Relaxed surfaces of Cu2SnIn3 (Fmm2)

Miller indices refer to the conventional cell with roughly a = 5.4 Å, b = 9.4 Å, c = 9.4 Å. A slab's termination, or an adsorbate's site, needn't be the most stable one. Unless it was free, the lattice is the bulk crystal's, which may come from another functional.

A (001) slab (6 Cu, 9 In and 3 Sn atoms), relaxed in r2SCAN with the first 6 atoms held:
18
Lattice="5.3659 0 0 2.6033 4.6921 0 0 0 26.9058" pbc="T T F"
In 3.985 2.346 11.867
Cu 2.683 0 12.684
Cu 1.302 2.346 12.684
Sn 0 0 13.508
In 2.678 1.577 15.039
In 5.291 3.115 15.039
In 0 0 7.327
Cu 2.683 0 8.134
Cu 1.302 2.346 8.134
Sn 3.985 2.346 8.72
In 1.307 0.769 10.397
In 6.663 3.923 10.397
In 0 0 16.656
Cu 2.683 0 17.311
Cu 1.302 2.346 17.311
Sn 3.985 2.346 18.395
In 1.339 0.788 19.78
In 6.631 3.904 19.78

A (001) slab (12 Cu, 18 In and 6 Sn atoms), relaxed in r2SCAN with the first 16 atoms held:
36
Lattice="5.3659 0 0 0.1592 9.3842 0 0 0 28.4315" pbc="T T F"
In 4.059 0.769 11.867
In 4.069 3.923 11.867
In 1.456 5.461 11.867
In 1.466 8.615 11.867
In 1.381 2.346 13.393
In 4.144 7.038 13.393
Cu 2.683 0 14.209
Cu 4.064 2.346 14.209
Cu 0.08 4.692 14.209
Cu 1.461 7.038 14.209
Sn 0 0 15.033
Sn 2.763 4.692 15.033
In 2.688 1.577 16.564
In 0.075 3.115 16.564
In 5.45 6.269 16.564
In 2.837 7.807 16.564
In 2.755 1.534 7.2
In 5.41 3.142 7.208
In 2.702 4.701 8.59
In 0.236 9.367 8.64
Cu 5.436 4.69 9.54
Cu 2.872 9.374 9.541
Cu 4.082 2.347 9.628
Cu 1.47 7.032 9.586
Sn 4.147 7.022 10.162
Sn 1.404 2.353 10.312
In 5.357 0.001 18.155
In 2.769 4.702 18.403
Cu 2.677 0.002 18.793
Cu 4.073 2.354 18.812
Cu 0.085 4.692 18.798
Cu 1.445 7.037 18.816
Sn 1.32 2.322 19.915
Sn 4.191 7.083 19.916
In 3.96 0.921 21.278
In 1.511 8.525 21.259

A (010) slab (6 Cu, 9 In and 3 Sn atoms), relaxed in r2SCAN with the first 6 atoms held:
18
Lattice="5.4449 0 0 2.7225 4.6972 0 0 0 26.6958" pbc="T T F"
In 2.722 0 11.794
Cu 4.084 2.355 12.59
Cu 6.806 2.355 12.59
In 0 0 13.386
Sn 2.722 1.531 14.902
In 5.445 3.172 14.902
In 5.445 0.036 7.262
Cu 4.081 2.39 8.115
Cu 6.809 2.39 8.115
In 2.722 0.039 8.288
Sn 5.445 1.552 10.31
In 2.722 3.202 10.33
In 2.722 4.691 16.504
Cu 4.105 2.355 17.155
Cu 6.785 2.355 17.155
In 2.722 0.045 18.16
Sn 5.445 1.671 19.532
In 2.722 3.222 19.524

A (111) slab (8 Cu, 12 In and 4 Sn atoms), relaxed in r2SCAN with the first 10 atoms held:
24
Lattice="5.3659 0 0 1.3813 5.2505 0 0 0 29.7647" pbc="T T F"
Cu 2.683 2.095 11.732
In 4.059 4.546 12.097
In 1.306 3.858 13.473
Cu 1.302 1.047 13.831
Sn 3.985 1.784 14.199
In 3.985 4.519 15.565
Cu 6.668 5.249 15.93
In 1.297 2.449 16.294
In 3.91 1.762 17.67
Cu 5.286 4.201 18.029
In 2.787 4 7.072
In 5.331 1.516 7.717
Cu 5.445 4.182 7.745
In 2.681 0.792 9.196
Cu 4.061 3.151 9.73
Sn 1.427 3.851 10.002
In 5.374 1.331 11.336
Sn 2.597 4.955 18.423
In 1.19 2.436 19.727
Cu 3.932 3.139 20.055
In 3.887 0.245 20.52
Cu 2.533 2.084 21.982
In 2.672 4.724 22.049
Sn 5.211 2.107 22.552

A (113) slab (10 Cu, 15 In and 5 Sn atoms), relaxed in r2SCAN with the first 9 atoms held:
30
Lattice="5.3659 0 0 -1.222 8.4616 0 0 0 26.0609" pbc="T T F"
In 4.069 5.87 10.858
Cu 2.683 1.3 11.077
Cu 0.08 7.81 12.379
In 4.059 3.247 12.609
In 1.381 5.406 13.003
Sn 2.763 8.268 13.065
In 1.306 1.968 13.463
Cu 4.064 5.859 13.682
Cu 2.683 3.908 14.984
In 0.153 2.721 7.298
Cu 1.527 7.031 7.514
Sn 4.252 7.534 7.589
In 2.79 4.692 7.767
In 2.855 1.236 7.995
Cu 0.088 5.181 8.596
Cu 4.06 3.205 9.79
In 1.446 7.167 10.117
In 0.017 0.761 10.185
Sn 1.392 3.61 10.41
In 0.088 7.85 15.242
In 3.972 1.592 15.682
Sn 0.007 4.39 15.852
In 2.689 6.566 15.916
Cu 1.338 2.002 16.304
Cu 5.304 0.08 17.475
In 2.559 4.076 18.084
Sn 2.642 0.667 18.427
In -0.046 6.216 18.44
Cu 2.649 6.731 18.507
In -0.08 2.533 18.823

A (110) slab (10 Cu, 15 In and 5 Sn atoms), relaxed in r2SCAN:
30
Lattice="5.3659 0 0 0 9.3944 0 0 0 25.2625" pbc="T T F"
In 5.257 9.373 7.375
In 1.296 6.306 7.826
Sn 1.307 2.972 7.886
Cu 3.977 7.125 8.247
Cu 3.982 2.233 8.26
In 2.542 9.378 8.518
In 3.966 4.694 9.178
In 5.363 1.531 10.418
Cu 2.626 2.381 10.378
Cu 2.643 7.05 10.395
Sn 5.365 7.874 10.407
In 1.279 4.711 10.944
In 2.677 0.026 11.8
Cu 1.302 2.426 12.631
Sn 3.985 3.276 12.631
In 3.985 6.186 12.631
Cu 1.302 6.993 12.631
In 5.292 0.026 13.463
In 1.324 4.711 14.319
In 2.606 1.531 14.845
Cu 5.344 2.381 14.885
Cu 5.326 7.05 14.868
Sn 2.604 7.874 14.856
In 4.003 4.694 16.084
In 0.062 9.378 16.744
Cu 3.987 2.233 17.003
Cu 3.992 7.125 17.015
Sn 1.296 2.972 17.377
In 1.308 6.306 17.436
In 2.712 9.373 17.887
